Relaxed point defects in ZnAl2GeN4 (I-42m)

Each is one defect in a periodic cell, named by the atoms that it adds and removes. Nearby atoms may have rearranged, and its site needn't be the most stable one. Unless it was free, the lattice is the bulk crystal's, which may come from another functional.

One interstitial Cu atom (Al40CuGe20N80Zn20, charge +1), relaxed in r2SCAN:
161
Lattice="8.923 4.4615 -8.7258 4.4615 -8.923 -8.7258 -4.4615 8.923 -8.7258" pbc="T T T"
N 7.867 3.416 -22.972
Zn 6.705 2.245 -21.803
Ge 8.906 4.465 -21.826
Zn 6.692 6.694 -21.808
N 7.873 1.043 -20.665
N 5.508 3.414 -20.665
N 7.871 5.506 -20.666
N 5.512 7.878 -20.665
Al 6.695 -0.003 -19.623
Al 11.153 -0.007 -19.619
Al 4.464 2.232 -19.626
Al 8.916 2.225 -19.628
Al 6.693 4.457 -19.628
Al 4.473 6.694 -19.628
N 7.736 -1.187 -18.592
N 5.644 1.181 -18.596
N 10.101 1.179 -18.587
N 3.279 3.276 -18.598
N 7.737 3.272 -18.595
N 5.647 5.642 -18.597
N 5.647 10.112 -18.596
Zn 4.474 4.445 -17.454
Zn 8.908 4.459 -17.455
Ge 2.259 6.664 -17.466
Ge 6.691 6.69 -17.451
Zn 4.477 8.924 -17.456
Ge 11.153 -2.231 -17.447
Zn 0.004 0.005 -17.446
Zn 4.46 0.001 -17.445
Zn 8.918 -0.009 -17.445
Ge 2.235 2.23 -17.449
Ge 6.693 2.223 -17.448
N 7.731 -3.277 -16.301
N 12.204 -3.273 -16.303
N 1.186 -1.177 -16.3
N 5.64 -1.185 -16.299
N 10.103 -1.19 -16.302
N 3.28 1.185 -16.299
N 7.737 1.175 -16.301
N 1.189 3.279 -16.303
N 5.65 3.27 -16.301
N 3.297 5.627 -16.311
N 7.739 5.643 -16.308
N 5.645 7.739 -16.308
N 3.293 10.109 -16.303
Al 11.157 -4.444 -15.268
Al 4.454 -2.229 -15.268
Al 8.918 -2.233 -15.269
Al 2.232 0.005 -15.265
Al 6.69 -0.006 -15.267
Al 11.151 -0.017 -15.269
Al 0.004 2.234 -15.27
Al 4.468 2.226 -15.267
Al 8.91 2.22 -15.265
Al 2.247 4.447 -15.267
Al 6.696 4.457 -15.273
Al 4.478 6.681 -15.273
Al 6.687 8.925 -15.272
Al 4.474 11.163 -15.264
Al 2.343 8.912 -15.223
N 5.497 -3.409 -14.228
N 9.97 -3.409 -14.23
N 3.412 -1.045 -14.227
N 7.876 -1.05 -14.231
N 1.046 1.05 -14.232
N 5.511 1.043 -14.228
N 9.98 1.046 -14.245
N -1.046 3.41 -14.231
N 3.425 3.408 -14.229
N 7.877 3.414 -14.233
N 1.068 5.461 -14.194
N 5.521 5.51 -14.238
N 3.462 7.855 -14.197
N 1.043 9.966 -14.236
N 5.507 9.969 -14.232
Ge 4.456 -4.477 -13.098
Ge 8.927 -4.436 -13.065
Zn 2.227 -2.236 -13.093
Zn 6.696 -2.237 -13.09
Ge 4.462 -0.001 -13.09
Ge 8.941 -0.005 -13.1
Zn 2.228 2.237 -13.092
Zn 6.695 2.232 -13.095
Ge -0.003 4.435 -13.064
Ge 4.466 4.476 -13.098
Ge 8.896 4.46 -13.063
Zn 2.24 6.687 -13.077
Zn 6.691 6.693 -13.078
Ge 4.485 8.923 -13.064
Ge 0 8.922 -13.043
N 3.4 -3.442 -11.96
N 1.016 -1.059 -11.966
N 7.906 1.057 -11.966
N 5.523 3.44 -11.962
N 5.503 -5.51 -11.938
N 7.875 -3.402 -11.924
N 5.508 -1.046 -11.931
N 3.414 1.046 -11.932
N 1.048 3.399 -11.923
N -1.047 5.507 -11.938
N 3.419 5.507 -11.936
N 7.865 5.512 -11.922
N 1.051 7.869 -11.933
N 5.516 7.871 -11.921
N -1.054 9.976 -11.935
Al 4.462 -2.288 -10.958
Al 2.171 -0.001 -10.96
Al 6.751 0 -10.958
Al 4.46 2.289 -10.957
Al 4.46 -6.692 -10.897
Al 6.695 -4.47 -10.909
Al -0.013 2.226 -10.903
Al 8.929 2.235 -10.903
Al -2.232 4.463 -10.902
Al 2.227 4.468 -10.908
Al 6.69 4.467 -10.893
Al -0.003 6.688 -10.897
Al 4.461 6.69 -10.896
Al -2.235 8.926 -10.896
N 3.204 -1.256 -9.975
N 5.718 1.257 -9.975
N 5.645 -7.737 -9.866
N 3.279 -5.646 -9.864
N 5.643 -3.282 -9.877
N 7.746 -1.177 -9.873
N 1.177 1.175 -9.873
N -1.188 3.277 -9.871
N 3.28 3.283 -9.874
N 7.743 3.28 -9.862
N 1.18 5.643 -9.869
N 5.642 5.645 -9.862
N -1.184 7.742 -9.87
Zn 4.458 0.003 -9.361
Zn 4.468 -4.476 -8.732
Ge 2.218 -2.243 -8.711
Ge 6.704 2.242 -8.71
Ge 2.201 2.258 -8.74
Zn -0.017 4.471 -8.727
Zn 4.452 4.477 -8.724
Ge -2.232 6.699 -8.722
Ge 2.224 6.692 -8.722
N 3.279 -3.295 -7.582
N 1.168 -1.187 -7.578
N 1.163 3.294 -7.583
N 5.644 3.294 -7.58
N -1.191 5.65 -7.576
N 5.765 -1.303 -7.459
N 3.158 1.302 -7.459
Cu 4.46 -0.002 -7.204
Al 4.473 -2.345 -6.498
Al 2.117 0.009 -6.498
Al -0.018 2.239 -6.546
Al 4.45 2.343 -6.499
Al 2.213 4.475 -6.541
N 3.419 -1.044 -5.51
N 0.999 1.066 -5.471
N -1.06 3.412 -5.512
N 3.394 3.462 -5.47
Zn 2.223 2.236 -4.355
Zn 2.219 -2.245 -4.349
N 1.049 -1.043 -3.213

One interstitial Cu atom (Al40CuGe20N80Zn20, charge +3), relaxed in r2SCAN:
161
Lattice="8.923 4.4615 -8.7258 4.4615 -8.923 -8.7258 -4.4615 8.923 -8.7258" pbc="T T T"
N 7.864 3.41 -22.981
Zn 6.705 2.238 -21.832
Ge 8.897 4.46 -21.83
Zn 6.693 6.69 -21.81
N 7.855 1.032 -20.693
N 5.509 3.397 -20.691
N 7.867 5.498 -20.667
N 5.519 7.879 -20.667
Al 6.685 -0.011 -19.639
Al 11.147 -0.027 -19.62
Al 4.467 2.218 -19.641
Al 8.894 2.207 -19.635
Al 6.69 4.445 -19.635
Al 4.487 6.689 -19.632
N 7.729 -1.189 -18.602
N 5.64 1.17 -18.607
N 10.089 1.168 -18.591
N 3.291 3.263 -18.601
N 7.727 3.259 -18.601
N 5.649 5.633 -18.598
N 5.659 10.117 -18.599
Ge 6.68 2.213 -17.454
Zn 4.477 4.438 -17.462
Zn 8.885 4.444 -17.454
Ge 2.272 6.655 -17.485
Ge 6.693 6.688 -17.455
Zn 4.498 8.929 -17.455
Ge 6.678 -2.224 -17.449
Ge 11.155 -2.235 -17.444
Zn 0.026 0.014 -17.441
Zn 4.462 -0.003 -17.447
Zn 8.901 -0.024 -17.442
Ge 2.247 2.217 -17.448
N 7.724 -3.273 -16.303
N 12.214 -3.276 -16.302
N 1.2 -1.181 -16.3
N 5.637 -1.183 -16.295
N 10.096 -1.194 -16.303
N 3.288 1.176 -16.294
N 7.726 1.173 -16.301
N 1.201 3.265 -16.301
N 5.643 3.264 -16.299
N 3.292 5.632 -16.302
N 7.734 5.638 -16.312
N 5.651 7.738 -16.312
N 3.305 10.106 -16.305
Al 11.157 -4.436 -15.268
Al 4.458 -2.223 -15.258
Al 8.911 -2.234 -15.267
Al 2.242 0.002 -15.259
Al 6.683 -0.009 -15.26
Al 11.152 -0.033 -15.268
Al 0.014 2.226 -15.266
Al 4.468 2.216 -15.258
Al 8.9 2.215 -15.266
Al 2.253 4.426 -15.26
Al 6.694 4.453 -15.273
Al 4.492 6.684 -15.272
Al 4.487 11.161 -15.265
Al 2.365 8.901 -15.232
N 9.983 1.044 -14.255
N 1.019 9.94 -14.334
N 5.498 -3.398 -14.21
N 9.967 -3.406 -14.231
N 7.867 -1.05 -14.217
N 3.415 -1.045 -14.202
N 1.058 1.042 -14.215
N 5.509 1.037 -14.202
N -1.042 3.399 -14.231
N 3.428 3.391 -14.21
N 7.876 3.411 -14.236
N 1.078 5.45 -14.198
N 5.523 5.507 -14.241
N 3.466 7.846 -14.202
N 5.511 9.965 -14.236
Ge 4.459 -4.492 -13.101
Ge 8.924 -4.434 -13.071
Zn 2.224 -2.248 -13.093
Zn 6.698 -2.236 -13.07
Ge 4.461 -0.003 -13.067
Ge 8.95 -0.006 -13.106
Zn 2.231 2.228 -13.071
Zn 6.702 2.238 -13.096
Ge 0.001 4.426 -13.07
Ge 4.468 4.483 -13.099
Ge 8.895 4.463 -13.073
Zn 2.247 6.677 -13.081
Zn 6.693 6.688 -13.08
Ge 0.001 8.918 -13.098
Ge 4.493 8.914 -13.071
N 3.389 -3.463 -11.966
N 0.997 -1.08 -11.972
N 7.929 1.074 -11.973
N 5.538 3.453 -11.965
N -1.045 5.517 -11.964
N 1.044 7.871 -11.971
N -1.043 9.968 -11.974
N 5.51 -5.511 -11.938
N 7.877 -3.402 -11.92
N 1.049 3.393 -11.921
N 3.416 5.502 -11.936
N 7.876 5.515 -11.926
N 5.512 7.862 -11.925
N 5.491 -1.028 -11.85
N 3.434 1.02 -11.847
Al 4.459 -2.361 -10.953
Al 2.105 -0.018 -10.954
Al 6.821 0.01 -10.957
Al 4.468 2.351 -10.952
Al 4.469 -6.692 -10.899
Al 6.707 -4.485 -10.91
Al -0.023 2.226 -10.906
Al 8.954 2.247 -10.909
Al -2.227 4.47 -10.909
Al 2.218 4.477 -10.909
Al 6.702 4.48 -10.895
Al -0.005 6.697 -10.914
Al 4.458 6.684 -10.898
Al -2.221 8.927 -10.913
N 3.169 -1.303 -9.963
N 5.758 1.292 -9.962
N 5.658 -7.742 -9.875
N 3.282 -5.653 -9.862
N 5.651 -3.302 -9.866
N 7.763 -1.178 -9.866
N 1.16 1.169 -9.864
N -1.186 3.282 -9.873
N 3.274 3.293 -9.867
N 7.76 3.286 -9.864
N 5.645 5.644 -9.861
N 1.172 5.651 -9.874
N -1.178 7.746 -9.881
Zn 4.466 -0.009 -9.775
Ge 2.191 2.26 -8.759
Zn 4.473 -4.502 -8.72
Ge 2.189 -2.282 -8.681
Ge 6.737 2.273 -8.68
Zn -0.016 4.474 -8.734
Zn 4.451 4.491 -8.721
Ge -2.215 6.702 -8.727
N 3.284 -3.31 -7.579
N 1.16 -1.191 -7.58
N 1.171 3.283 -7.576
N 5.642 3.303 -7.58
N -1.178 5.651 -7.573
N 5.762 -1.301 -7.46
Cu 4.467 0.001 -7.523
N 3.164 1.294 -7.46
Al 4.485 -2.368 -6.504
Al 2.101 0.012 -6.507
Al -0.028 2.231 -6.547
Al 4.438 2.362 -6.505
Al -2.23 4.461 -6.549
Al 2.21 4.49 -6.536
N 3.44 -1.029 -5.602
N 0.998 1.068 -5.479
N -1.059 3.408 -5.516
N 3.386 3.468 -5.474
Zn 2.219 -2.248 -4.377
Zn 2.217 2.238 -4.364
N 1.069 -1.04 -3.24

One interstitial Cu atom (Al40CuGe20N80Zn20, charge +2, atomic moments summing to 0.8 μB), loosely relaxed in r2SCAN:
161
Lattice="8.923 4.4615 -8.7258 4.4615 -8.923 -8.7258 -4.4615 8.923 -8.7258" pbc="T T T"
N 7.867 3.415 -22.979
Zn 6.707 2.242 -21.824
Ge 8.901 4.463 -21.829
Zn 6.693 6.691 -21.807
N 7.861 1.038 -20.681
N 5.51 3.403 -20.681
N 7.87 5.501 -20.666
N 5.514 7.878 -20.664
Al 6.687 -0.008 -19.634
Al 11.147 -0.019 -19.619
Al 4.465 2.223 -19.637
Al 8.902 2.214 -19.631
Al 6.691 4.45 -19.632
Al 4.481 6.69 -19.629
N 7.728 -1.188 -18.599
N 5.641 1.175 -18.603
N 10.093 1.17 -18.588
N 3.286 3.267 -18.602
N 7.731 3.264 -18.597
N 5.648 5.635 -18.598
N 5.653 10.115 -18.596
Zn 4.474 4.44 -17.458
Zn 8.892 4.45 -17.455
Ge 2.265 6.657 -17.472
Ge 6.691 6.688 -17.454
Zn 4.491 8.927 -17.453
Ge 11.154 -2.234 -17.445
Zn 0.017 0.011 -17.443
Zn 4.461 -0.001 -17.447
Zn 8.905 -0.019 -17.443
Ge 2.242 2.222 -17.45
Ge 6.685 2.217 -17.45
N 7.727 -3.273 -16.301
N 12.208 -3.274 -16.303
N 1.195 -1.177 -16.298
N 5.638 -1.184 -16.297
N 10.1 -1.192 -16.302
N 3.284 1.18 -16.297
N 7.729 1.172 -16.299
N 1.195 3.27 -16.303
N 5.645 3.265 -16.301
N 3.293 5.629 -16.307
N 7.737 5.641 -16.31
N 5.648 7.738 -16.31
N 3.3 10.107 -16.302
Al 11.158 -4.437 -15.266
Al 4.455 -2.227 -15.264
Al 8.914 -2.232 -15.267
Al 2.238 0.003 -15.26
Al 6.686 -0.008 -15.262
Al 11.152 -0.028 -15.267
Al 0.009 2.228 -15.269
Al 4.468 2.22 -15.262
Al 8.9 2.217 -15.264
Al 2.249 4.435 -15.265
Al 6.693 4.454 -15.276
Al 4.485 6.681 -15.274
Al 4.484 11.163 -15.263
Al 2.357 8.904 -15.224
N 9.978 1.041 -14.254
N 1.027 9.951 -14.299
N 5.498 -3.403 -14.219
N 9.967 -3.407 -14.23
N 7.869 -1.051 -14.222
N 3.416 -1.045 -14.211
N 1.053 1.046 -14.223
N 5.51 1.039 -14.211
N -1.043 3.403 -14.23
N 3.426 3.398 -14.219
N 7.874 3.415 -14.234
N 1.073 5.453 -14.196
N 5.522 5.508 -14.241
N 3.465 7.848 -14.2
N 5.51 9.965 -14.232
Ge 4.456 -4.483 -13.1
Ge 8.925 -4.434 -13.068
Zn 2.225 -2.241 -13.094
Zn 6.695 -2.237 -13.075
Ge 4.463 -0.002 -13.078
Ge 8.946 -0.007 -13.103
Zn 2.227 2.233 -13.079
Zn 6.7 2.236 -13.095
Ge -0.001 4.43 -13.067
Ge 4.466 4.479 -13.101
Ge 8.896 4.461 -13.068
Zn 2.244 6.68 -13.08
Zn 6.692 6.691 -13.079
Ge -0.001 8.919 -13.078
Ge 4.487 8.917 -13.068
N 3.391 -3.453 -11.962
N 1.004 -1.072 -11.969
N 7.918 1.066 -11.969
N 5.532 3.45 -11.964
N -1.048 5.513 -11.954
N 1.044 7.871 -11.96
N -1.048 9.97 -11.962
N 5.503 -5.509 -11.937
N 7.876 -3.404 -11.919
N 5.499 -1.036 -11.882
N 3.425 1.033 -11.883
N 1.047 3.397 -11.919
N 3.419 5.504 -11.937
N 7.871 5.513 -11.924
N 5.512 7.866 -11.924
Al 4.459 -2.334 -10.958
Al 2.126 -0.009 -10.961
Al 6.797 0.005 -10.957
Al 4.464 2.334 -10.958
Al 4.465 -6.694 -10.896
Al 6.701 -4.481 -10.909
Al -0.019 2.227 -10.903
Al 8.944 2.241 -10.906
Al -2.23 4.467 -10.905
Al 2.221 4.475 -10.908
Al 6.698 4.476 -10.892
Al -0.005 6.692 -10.909
Al 4.457 6.689 -10.896
Al -2.226 8.925 -10.907
N 3.178 -1.286 -9.969
N 5.745 1.285 -9.97
N 5.655 -7.74 -9.873
N 3.279 -5.65 -9.863
N 5.645 -3.293 -9.869
N 7.754 -1.179 -9.864
N 1.17 1.172 -9.864
N -1.188 3.279 -9.871
N 3.278 3.289 -9.867
N 7.754 3.286 -9.864
N 1.174 5.648 -9.873
N 5.642 5.645 -9.862
N -1.18 7.743 -9.877
Zn 4.457 0.004 -9.659
Zn 4.47 -4.494 -8.725
Ge 2.195 -2.268 -8.693
Ge 2.197 2.26 -8.745
Ge 6.729 2.265 -8.693
Zn -0.017 4.473 -8.73
Zn 4.452 4.489 -8.72
Ge -2.224 6.702 -8.724
Ge 2.217 6.696 -8.723
N 3.282 -3.304 -7.582
N 1.161 -1.189 -7.577
N 1.168 3.288 -7.58
N 5.643 3.3 -7.58
N -1.185 5.652 -7.574
N 5.761 -1.301 -7.45
N 3.163 1.296 -7.45
Cu 4.463 -0.002 -7.435
Al 4.481 -2.361 -6.498
Al 2.104 0.013 -6.5
Al -0.024 2.236 -6.547
Al 4.442 2.357 -6.5
Al -2.232 4.463 -6.549
Al 2.212 4.484 -6.539
N 3.432 -1.033 -5.572
N 0.997 1.068 -5.475
N -1.06 3.41 -5.514
N 3.389 3.466 -5.471
Zn 2.219 -2.248 -4.371
Zn 2.217 2.24 -4.358
N 1.062 -1.043 -3.23
